Relaxed structures from a DFT study of tBuCOOH adsorbed on Co(0001), with a full layer of H in fcc hollows

They can include metastable forms and reference structures, such as a clean host or a free molecule. Learned potentials proposed many of the starting structures, and made any amorphous part.

A slab (C5Co64H26O2, net moment 115.7 μB), relaxed in r2SCAN+rVV10 with the first 32 atoms held:
97
Lattice="9.8533 0 0 -4.9267 8.5332 0 0 0 28" pbc="T T F"
Co 0 1.422 5
Co 2.463 1.422 5
Co 4.927 1.422 5
Co 7.39 1.422 5
Co -1.232 3.555 5
Co 1.232 3.555 5
Co 3.695 3.555 5
Co 6.158 3.555 5
Co -2.463 5.689 5
Co 0 5.689 5
Co 2.463 5.689 5
Co 4.927 5.689 5
Co -3.695 7.822 5
Co -1.232 7.822 5
Co 1.232 7.822 5
Co 3.695 7.822 5
Co 1.232 0.711 7.001
Co 3.695 0.711 7.001
Co 6.158 0.711 7.001
Co 8.622 0.711 7.001
Co 0 2.844 7.001
Co 2.463 2.844 7.001
Co 4.927 2.844 7.001
Co 7.39 2.844 7.001
Co -1.232 4.978 7.001
Co 1.232 4.978 7.001
Co 3.695 4.978 7.001
Co 6.158 4.978 7.001
Co -2.463 7.111 7.001
Co 0 7.111 7.001
Co 2.463 7.111 7.001
Co 4.927 7.111 7.001
Co -0.027 1.437 9.051
Co 2.438 1.438 9.053
Co 4.902 1.437 9.054
Co 7.363 1.437 9.054
Co -1.258 3.569 9.055
Co 1.206 3.569 9.055
Co 3.67 3.57 9.055
Co 6.132 3.568 9.054
Co -2.489 5.702 9.051
Co -0.025 5.703 9.055
Co 2.438 5.703 9.053
Co 4.901 5.702 9.053
Co -3.721 7.837 9.05
Co -1.256 7.837 9.052
Co 1.206 7.838 9.054
Co 3.669 7.837 9.052
Co 1.213 0.729 11.024
Co 3.666 0.727 11.034
Co 6.139 0.722 11.036
Co 8.587 0.732 11.039
Co -0.028 2.857 11.044
Co 2.442 2.859 11.036
Co 4.898 2.862 11.043
Co 7.368 2.857 11.035
Co -1.255 4.992 11.034
Co 1.207 4.992 11.039
Co 3.672 4.987 11.036
Co 6.131 4.986 11.035
Co -2.486 7.127 11.031
Co -0.024 7.122 11.032
Co 2.433 7.129 11.037
Co 4.902 7.12 11.02
H 9.825 0.028 11.92
H 3.657 6.403 11.941
H 6.155 6.402 11.94
H 2.434 0.004 11.959
H 4.906 0.013 11.95
H 7.379 0.009 11.977
H 3.673 2.143 11.97
H 6.133 2.147 11.957
H 8.602 2.14 11.98
H 1.212 2.151 11.957
H -0.023 4.277 11.967
H 2.442 4.279 11.963
H 4.907 4.286 11.975
H 7.368 4.279 11.957
H -1.256 6.415 11.958
H 1.21 6.412 11.965
H 0.057 0.927 14.115
H -1.334 8.027 14.075
H -2.442 5.716 14.204
O 4.936 7.198 14.275
O 0.858 0.708 14.618
C -4.041 7.894 14.73
C -1.57 8.163 15.133
H 3.258 0.698 15.325
C -2.661 5.904 15.258
H 6.292 5.348 15.516
C -2.84 7.398 15.518
H -0.729 7.779 15.715
H -1.827 5.528 15.854
C -3.163 7.642 17.002
H 1.63 0.171 17.206
H -4.07 7.11 17.297
H -2.336 7.274 17.613

A slab (C5Co64H26O2, net moment 115.7 μB), relaxed in r2SCAN+rVV10 with the first 32 atoms held:
97
Lattice="9.8533 0 0 -4.9267 8.5332 0 0 0 28" pbc="T T F"
Co 0 1.422 5
Co 2.463 1.422 5
Co 4.927 1.422 5
Co 7.39 1.422 5
Co -1.232 3.555 5
Co 1.232 3.555 5
Co 3.695 3.555 5
Co 6.158 3.555 5
Co -2.463 5.689 5
Co 0 5.689 5
Co 2.463 5.689 5
Co 4.927 5.689 5
Co -3.695 7.822 5
Co -1.232 7.822 5
Co 1.232 7.822 5
Co 3.695 7.822 5
Co 1.232 0.711 7.001
Co 3.695 0.711 7.001
Co 6.158 0.711 7.001
Co 8.622 0.711 7.001
Co 0 2.844 7.001
Co 2.463 2.844 7.001
Co 4.927 2.844 7.001
Co 7.39 2.844 7.001
Co -1.232 4.978 7.001
Co 1.232 4.978 7.001
Co 3.695 4.978 7.001
Co 6.158 4.978 7.001
Co -2.463 7.111 7.001
Co 0 7.111 7.001
Co 2.463 7.111 7.001
Co 4.927 7.111 7.001
Co 1.208 3.57 9.049
Co -0.024 1.436 9.051
Co 2.439 1.436 9.053
Co 4.903 1.437 9.056
Co 7.365 1.437 9.054
Co -1.258 3.57 9.051
Co 3.672 3.57 9.055
Co 6.132 3.57 9.054
Co -2.489 5.702 9.053
Co -0.024 5.703 9.054
Co 2.44 5.703 9.055
Co 4.902 5.702 9.055
Co -3.719 7.835 9.052
Co -1.255 7.837 9.052
Co 1.207 7.836 9.055
Co 3.67 7.836 9.052
Co 1.207 0.722 11.022
Co 3.676 0.729 11.038
Co 6.135 0.723 11.035
Co 8.595 0.727 11.034
Co -0.031 2.86 11.026
Co 2.449 2.86 11.035
Co 4.899 2.856 11.043
Co 7.368 2.857 11.035
Co -1.254 4.993 11.033
Co 1.21 4.992 11.034
Co 3.671 4.993 11.037
Co 6.135 4.996 11.039
Co -2.486 7.117 11.033
Co -0.025 7.124 11.04
Co 2.441 7.123 11.039
Co 4.903 7.119 11.035
H 2.46 0 11.935
H 9.816 0.002 11.94
H 1.207 2.166 11.925
H 4.904 0.01 11.966
H 7.37 0.011 11.961
H 3.667 2.141 11.983
H 6.14 2.147 11.963
H 8.608 2.142 11.962
H -0.018 4.278 11.952
H 2.442 4.277 11.963
H 4.909 4.28 11.964
H 7.37 4.278 11.958
H -1.251 6.41 11.966
H 1.211 6.412 11.963
H 3.674 6.411 11.967
H 6.138 6.421 11.969
H 2.668 2.29 14.138
H -0.988 3.435 14.074
H 8.258 0.951 14.246
O 1.227 0.543 14.254
C 1.021 1.629 14.743
O 1.923 2.631 14.659
C -0.708 3.411 15.129
C 8.549 0.978 15.299
H 0.052 4.174 15.298
C -0.214 2.02 15.537
H 3.961 8.513 15.577
H -1.593 3.665 15.716
H 7.668 1.231 15.892
C 0.199 2.027 17.019
H 0.977 2.768 17.206
H 0.565 1.047 17.328
H -0.67 2.276 17.631

A slab (C5Co64H26O2, net moment 115.7 μB), relaxed in r2SCAN+rVV10 with the first 32 atoms held:
97
Lattice="9.8533 0 0 -4.9267 8.5332 0 0 0 28" pbc="T T F"
Co 0 1.422 5
Co 2.463 1.422 5
Co 4.927 1.422 5
Co 7.39 1.422 5
Co -1.232 3.555 5
Co 1.232 3.555 5
Co 3.695 3.555 5
Co 6.158 3.555 5
Co -2.463 5.689 5
Co 0 5.689 5
Co 2.463 5.689 5
Co 4.927 5.689 5
Co -3.695 7.822 5
Co -1.232 7.822 5
Co 1.232 7.822 5
Co 3.695 7.822 5
Co 1.232 0.711 7.001
Co 3.695 0.711 7.001
Co 6.158 0.711 7.001
Co 8.622 0.711 7.001
Co 0 2.844 7.001
Co 2.463 2.844 7.001
Co 4.927 2.844 7.001
Co 7.39 2.844 7.001
Co -1.232 4.978 7.001
Co 1.232 4.978 7.001
Co 3.695 4.978 7.001
Co 6.158 4.978 7.001
Co -2.463 7.111 7.001
Co 0 7.111 7.001
Co 2.463 7.111 7.001
Co 4.927 7.111 7.001
Co 2.439 1.435 9.05
Co -0.026 1.436 9.053
Co 4.903 1.436 9.053
Co 7.366 1.435 9.055
Co -1.257 3.57 9.053
Co 1.206 3.569 9.051
Co 3.672 3.57 9.052
Co 6.134 3.57 9.054
Co -2.489 5.703 9.055
Co -0.025 5.702 9.053
Co 2.439 5.702 9.053
Co 4.902 5.703 9.055
Co -3.72 7.834 9.054
Co -1.257 7.835 9.053
Co 1.207 7.836 9.054
Co 3.671 7.837 9.056
Co 1.205 0.715 11.029
Co 3.674 0.722 11.031
Co 6.134 0.723 11.039
Co 8.601 0.723 11.045
Co -0.029 2.861 11.028
Co 2.445 2.861 11.02
Co 4.904 2.857 11.036
Co 7.364 2.858 11.036
Co -1.256 4.992 11.037
Co 1.207 4.987 11.033
Co 3.672 4.991 11.039
Co 6.134 4.99 11.038
Co -2.485 7.125 11.038
Co -0.027 7.126 11.035
Co 2.443 7.125 11.033
Co 4.902 7.125 11.041
H 1.211 2.143 11.917
H 3.68 2.143 11.946
H 1.211 6.415 11.945
H 2.444 0.015 11.956
H 4.908 0.009 11.965
H 7.371 0.012 11.966
H 9.831 0.012 11.977
H 6.134 2.144 11.964
H 8.597 2.142 11.962
H -0.022 4.278 11.959
H 2.441 4.279 11.956
H 4.905 4.276 11.963
H 7.371 4.278 11.964
H -1.25 6.411 11.967
H 3.674 6.407 11.968
H 6.138 6.411 11.963
H 1.097 5.33 14.047
H 0.089 1.657 14.111
O 2.335 1.878 14.332
H 3.52 4.514 14.262
O 0.198 2.484 14.608
C 1.529 2.672 14.755
C 0.96 5.098 15.105
C 3.327 4.285 15.312
H -0.094 4.879 15.273
C 1.858 3.934 15.534
H 3.978 3.459 15.599
H 1.226 5.989 15.68
H 3.586 5.163 15.907
C 1.611 3.605 17.017
H 0.565 3.35 17.194
H 2.235 2.771 17.342
H 1.861 4.478 17.624

A slab (C5Co64H26O2, net moment 115.7 μB), relaxed in r2SCAN+rVV10 with the first 32 atoms held:
97
Lattice="9.8533 0 0 -4.9267 8.5332 0 0 0 28" pbc="T T F"
Co 0 1.422 5
Co 2.463 1.422 5
Co 4.927 1.422 5
Co 7.39 1.422 5
Co -1.232 3.555 5
Co 1.232 3.555 5
Co 3.695 3.555 5
Co 6.158 3.555 5
Co -2.463 5.689 5
Co 0 5.689 5
Co 2.463 5.689 5
Co 4.927 5.689 5
Co -3.695 7.822 5
Co -1.232 7.822 5
Co 1.232 7.822 5
Co 3.695 7.822 5
Co 1.232 0.711 7.001
Co 3.695 0.711 7.001
Co 6.158 0.711 7.001
Co 8.622 0.711 7.001
Co 0 2.844 7.001
Co 2.463 2.844 7.001
Co 4.927 2.844 7.001
Co 7.39 2.844 7.001
Co -1.232 4.978 7.001
Co 1.232 4.978 7.001
Co 3.695 4.978 7.001
Co 6.158 4.978 7.001
Co -2.463 7.111 7.001
Co 0 7.111 7.001
Co 2.463 7.111 7.001
Co 4.927 7.111 7.001
Co 2.439 1.438 9.049
Co -0.025 1.437 9.05
Co 4.902 1.438 9.055
Co 7.364 1.437 9.05
Co -1.258 3.57 9.053
Co 1.207 3.57 9.053
Co 3.671 3.571 9.054
Co 6.132 3.571 9.055
Co -2.489 5.703 9.054
Co -0.025 5.703 9.052
Co 2.439 5.703 9.056
Co 4.901 5.702 9.054
Co -3.721 7.834 9.051
Co -1.256 7.836 9.055
Co 1.207 7.836 9.055
Co 3.669 7.836 9.053
Co 1.208 0.717 11.025
Co 3.67 0.724 11.035
Co 6.132 0.727 11.037
Co 8.598 0.722 11.028
Co -0.027 2.859 11.021
Co 2.447 2.866 11.036
Co 4.904 2.855 11.035
Co 7.359 2.862 11.038
Co -1.264 4.995 11.037
Co 1.214 4.992 11.037
Co 3.665 4.992 11.044
Co 6.141 4.988 11.036
Co -2.484 7.125 11.034
Co -0.025 7.124 11.04
Co 2.439 7.123 11.035
Co 4.899 7.128 11.035
H 1.232 2.135 11.921
H 8.581 2.136 11.937
H -0.026 4.298 11.937
H 2.439 0.013 11.96
H 4.906 0.012 11.964
H 7.366 0.012 11.952
H 9.835 0.024 11.96
H 3.668 2.147 11.963
H 6.138 2.144 11.968
H 2.436 4.266 11.986
H 4.908 4.281 11.957
H 7.376 4.274 11.976
H -1.253 6.412 11.967
H 1.21 6.412 11.964
H 3.676 6.414 11.97
H 6.136 6.411 11.951
H 2.171 2.806 14.146
H -4.051 7.753 14.097
H 8.374 0.237 14.196
O -0.093 2.755 14.255
C 0.631 1.917 14.739
O 1.977 2.006 14.66
C -3.939 7.995 15.156
C 8.542 0.466 15.251
H -2.878 8.134 15.362
C 0.171 0.703 15.528
H 7.947 1.345 15.499
H 5.556 7.142 15.736
H 3.263 8.154 15.845
C 0.384 1.04 17.014
H 1.439 1.212 17.23
H -0.183 1.928 17.3
H 0.039 0.203 17.624

A slab (C5Co64H26O2, net moment 115.8 μB), relaxed in r2SCAN+rVV10 with the first 32 atoms held:
97
Lattice="9.8533 0 0 -4.9267 8.5332 0 0 0 28" pbc="T T F"
Co 0 1.422 5
Co 2.463 1.422 5
Co 4.927 1.422 5
Co 7.39 1.422 5
Co -1.232 3.555 5
Co 1.232 3.555 5
Co 3.695 3.555 5
Co 6.158 3.555 5
Co -2.463 5.689 5
Co 0 5.689 5
Co 2.463 5.689 5
Co 4.927 5.689 5
Co -3.695 7.822 5
Co -1.232 7.822 5
Co 1.232 7.822 5
Co 3.695 7.822 5
Co 1.232 0.711 7.001
Co 3.695 0.711 7.001
Co 6.158 0.711 7.001
Co 8.622 0.711 7.001
Co 0 2.844 7.001
Co 2.463 2.844 7.001
Co 4.927 2.844 7.001
Co 7.39 2.844 7.001
Co -1.232 4.978 7.001
Co 1.232 4.978 7.001
Co 3.695 4.978 7.001
Co 6.158 4.978 7.001
Co -2.463 7.111 7.001
Co 0 7.111 7.001
Co 2.463 7.111 7.001
Co 4.927 7.111 7.001
Co 4.905 1.44 9.043
Co 7.366 1.442 9.043
Co -1.246 3.565 9.039
Co 3.666 3.564 9.036
Co 6.137 3.573 9.05
Co -0.031 5.698 9.041
Co 2.446 5.701 9.04
Co 4.906 5.701 9.049
Co -3.719 7.845 9.036
Co -1.26 7.831 9.043
Co 3.677 7.831 9.042
Co -0.021 1.441 9.074
Co 2.44 1.439 9.076
Co 1.209 3.561 9.081
Co -2.49 5.701 9.052
Co 1.207 7.835 9.056
Co 3.717 0.694 10.998
Co 6.137 0.719 11.048
Co 8.558 0.696 10.992
Co 4.916 2.861 11.017
Co 7.36 2.864 11.022
Co -1.266 4.992 11.021
Co 1.21 5.036 10.989
Co 3.684 4.988 11.012
Co 6.137 4.99 11.038
Co -2.49 7.117 11.027
Co -0.019 7.122 11.046
Co 2.438 7.124 11.039
Co 4.915 7.111 11.02
Co 1.212 0.755 11.089
Co -0.012 2.843 11.116
Co 2.436 2.844 11.115
H 3.74 2.096 11.924
H 8.541 2.109 11.925
H -0.018 4.341 11.914
H 2.437 4.349 11.914
H 3.678 6.409 11.935
H -2.429 8.525 11.928
H 4.861 8.51 11.911
H 7.362 0.002 11.98
H 6.14 2.145 11.957
H 4.905 4.277 11.955
H 7.372 4.275 11.966
H -1.253 6.407 11.956
H 1.215 6.425 11.974
H 6.135 6.41 11.971
H -0.004 8.532 11.984
O 1.216 2.138 12.57
H 9.404 0.592 13.711
H 3.268 3.532 13.8
C 1.118 1.702 13.934
H 0.997 4.556 13.884
H 1.767 0.816 14.015
O -0.207 1.374 14.224
H 3.665 2.119 14.784
C 3.073 3.038 14.751
C 0.777 4.043 14.823
H -0.296 3.844 14.863
C 1.586 2.754 14.952
H 3.432 3.696 15.546
H 1.032 4.722 15.64
C 1.386 2.15 16.348
H 1.897 1.187 16.436
H 0.33 1.996 16.565
H 1.806 2.821 17.099

A slab (C5Co64H26O2, net moment 98.7 μB), relaxed in rev-vdW-DF2 with the first 32 atoms held:
97
Lattice="9.8918 0 0 -4.9459 8.5665 0 0 0 28.1092" pbc="T T F"
Co 0 1.428 5.019
Co 2.473 1.428 5.019
Co 4.946 1.428 5.019
Co 7.419 1.428 5.019
Co -1.237 3.569 5.019
Co 1.237 3.569 5.019
Co 3.709 3.569 5.019
Co 6.182 3.569 5.019
Co -2.473 5.711 5.019
Co 0 5.711 5.019
Co 2.473 5.711 5.019
Co 4.946 5.711 5.019
Co -3.709 7.853 5.019
Co -1.237 7.853 5.019
Co 1.237 7.853 5.019
Co 3.709 7.853 5.019
Co 1.237 0.714 7.028
Co 3.709 0.714 7.028
Co 6.182 0.714 7.028
Co 8.656 0.714 7.028
Co 0 2.855 7.028
Co 2.473 2.855 7.028
Co 4.946 2.855 7.028
Co 7.419 2.855 7.028
Co -1.237 4.997 7.028
Co 1.237 4.997 7.028
Co 3.709 4.997 7.028
Co 6.182 4.997 7.028
Co -2.473 7.139 7.028
Co 0 7.139 7.028
Co 2.473 7.139 7.028
Co 4.946 7.139 7.028
Co -0.002 1.429 9.047
Co 2.472 1.429 9.047
Co 4.945 1.429 9.049
Co 7.418 1.429 9.047
Co -1.238 3.57 9.048
Co 1.235 3.57 9.049
Co 3.709 3.57 9.048
Co 6.181 3.569 9.048
Co -2.474 5.711 9.046
Co -0.001 5.711 9.048
Co 2.472 5.712 9.049
Co 4.944 5.711 9.048
Co -3.71 7.854 9.046
Co -1.237 7.854 9.046
Co 1.236 7.854 9.047
Co 3.708 7.854 9.048
Co 1.235 0.716 11.025
Co 3.707 0.716 11.027
Co 6.183 0.715 11.03
Co 8.652 0.716 11.03
Co -0.001 2.857 11.033
Co 2.473 2.857 11.03
Co 4.944 2.858 11.033
Co 7.417 2.856 11.03
Co -1.238 4.998 11.028
Co 1.235 4.999 11.032
Co 3.708 4.998 11.031
Co 6.18 4.997 11.027
Co -2.475 7.139 11.024
Co 0 7.139 11.027
Co 2.471 7.139 11.03
Co 4.944 7.137 11.024
H 4.943 0.003 11.947
H 9.884 0.011 11.937
H -3.703 6.423 11.943
H -1.243 6.43 11.946
H 3.698 6.422 11.949
H -2.483 8.565 11.946
H 7.42 0.002 11.955
H 1.235 2.145 11.951
H 3.704 2.143 11.955
H 6.177 2.144 11.954
H 8.651 2.142 11.956
H -0.006 4.286 11.955
H 2.469 4.286 11.954
H 4.942 4.291 11.956
H 7.414 4.286 11.95
H 1.23 6.429 11.954
H -1.246 7.99 14.075
H 0.131 0.829 14.25
H -2.323 5.653 14.24
O 5.073 7.118 14.385
O 0.959 0.617 14.731
C -3.936 7.826 14.828
C -1.446 8.119 15.149
C -2.51 5.841 15.308
H 3.399 0.627 15.352
H 6.491 5.268 15.599
C -2.698 7.338 15.578
H -0.573 7.738 15.702
H -1.646 5.471 15.879
C -2.971 7.573 17.079
H 1.838 0.075 17.295
H -3.869 7.029 17.407
H -2.114 7.207 17.664

A slab (C5Co64H26O2, net moment 100.5 μB), relaxed in vdW-DF2 with the first 32 atoms held:
97
Lattice="10.2031 0 0 -5.1016 8.8362 0 0 0 28.994" pbc="T T F"
Co 0 1.472 5.178
Co 2.55 1.472 5.178
Co 5.102 1.472 5.178
Co 7.652 1.472 5.178
Co -1.276 3.681 5.178
Co 1.276 3.681 5.178
Co 3.826 3.681 5.178
Co 6.377 3.681 5.178
Co -2.55 5.891 5.178
Co 0 5.891 5.178
Co 2.55 5.891 5.178
Co 5.102 5.891 5.178
Co -3.826 8.1 5.178
Co -1.276 8.1 5.178
Co 1.276 8.1 5.178
Co 3.826 8.1 5.178
Co 1.276 0.736 7.25
Co 3.826 0.736 7.25
Co 6.377 0.736 7.25
Co 8.928 0.736 7.25
Co 0 2.945 7.25
Co 2.55 2.945 7.25
Co 5.102 2.945 7.25
Co 7.652 2.945 7.25
Co -1.276 5.155 7.25
Co 1.276 5.155 7.25
Co 3.826 5.155 7.25
Co 6.377 5.155 7.25
Co -2.55 7.363 7.25
Co 0 7.363 7.25
Co 2.55 7.363 7.25
Co 5.102 7.363 7.25
Co -0.003 1.475 9.333
Co 2.549 1.475 9.332
Co 5.1 1.475 9.334
Co 7.65 1.474 9.333
Co -1.278 3.683 9.333
Co 1.273 3.683 9.335
Co 3.824 3.683 9.334
Co 6.375 3.682 9.333
Co -2.553 5.891 9.33
Co -0.002 5.892 9.332
Co 2.548 5.892 9.334
Co 5.099 5.891 9.333
Co -3.829 8.102 9.33
Co -1.276 8.102 9.329
Co 1.273 8.102 9.332
Co 3.823 8.102 9.333
Co 1.273 0.741 11.376
Co 3.822 0.74 11.376
Co 6.375 0.739 11.381
Co 8.922 0.741 11.381
Co -0.004 2.948 11.383
Co 2.549 2.948 11.381
Co 7.648 2.948 11.381
Co 5.097 2.95 11.383
Co -1.279 5.156 11.378
Co 1.272 5.158 11.382
Co 3.823 5.156 11.38
Co 6.373 5.155 11.376
Co -2.554 7.367 11.368
Co -0.002 7.366 11.376
Co 2.547 7.366 11.381
Co 5.097 7.365 11.373
H -0.009 0.015 12.261
H 2.54 0 12.265
H 5.094 0.005 12.267
H 7.649 0.005 12.276
H 1.269 2.213 12.273
H 3.819 2.212 12.275
H 6.369 2.214 12.273
H 8.921 2.212 12.277
H -0.009 4.423 12.275
H 2.543 4.423 12.273
H 5.096 4.427 12.275
H 7.645 4.424 12.27
H -3.822 6.629 12.252
H -1.286 6.633 12.263
H 1.267 6.633 12.274
H 3.812 6.627 12.264
H -1.29 7.953 14.508
H 0.24 0.587 14.73
H -2.4 5.605 14.707
O 5.33 7.121 14.823
O 1.064 0.361 15.204
C -3.988 7.818 15.282
C -1.47 8.088 15.577
H 3.548 0.32 15.777
C -2.566 5.803 15.768
C -2.74 7.318 16.031
H 6.755 5.243 16.08
H -0.602 7.699 16.116
H -1.701 5.435 16.324
C -2.989 7.567 17.549
H -3.106 8.631 17.76
H -3.885 7.042 17.89
H -2.136 7.193 18.12
